Relaxed point defects in CsIr2Al9 (I41/amd)

Each is one defect in a periodic cell, named by the atoms that it adds and removes. Nearby atoms may have rearranged, and its site needn't be the most stable one. Unless it was free, the lattice is the bulk crystal's, which may come from another functional.

One interstitial H atom (Al18Cs2HIr4), relaxed in r2SCAN with the lattice free:
25
Lattice="0.0417 0 -7.2933 -5.317 5.4291 -18.2015 5.317 5.429 18.2015" pbc="T T T"
Ir -5.263 5.403 -21.824
Al -3.967 4.9 -19.602
Al -3.947 5.952 -16.729
Al -3.165 4.069 -14.827
Al -3.147 6.805 -14.14
Ir -2.617 2.708 -12.675
Al -2.104 6.809 -11.291
Al -2.078 4.115 -10.586
Ir -2.641 8.137 -9.065
Al -1.299 5.938 -8.694
Cs 0.051 8.137 -6.346
Al -1.281 4.905 -5.824
Al 0.069 2.708 -4.546
Ir 0.054 5.442 -3.622
Al -0.011 8.137 -2.66
Al 1.35 5.945 -1.401
Cs -0.021 2.708 -0.893
Al 1.37 4.893 1.472
H 2.321 8.137 2.277
Al 2.152 6.776 3.375
Al 2.17 4.04 4.062
Al 3.213 4.036 6.91
Al 3.239 6.729 7.616
Al 4.018 4.907 9.507
Al 4.036 5.94 12.378
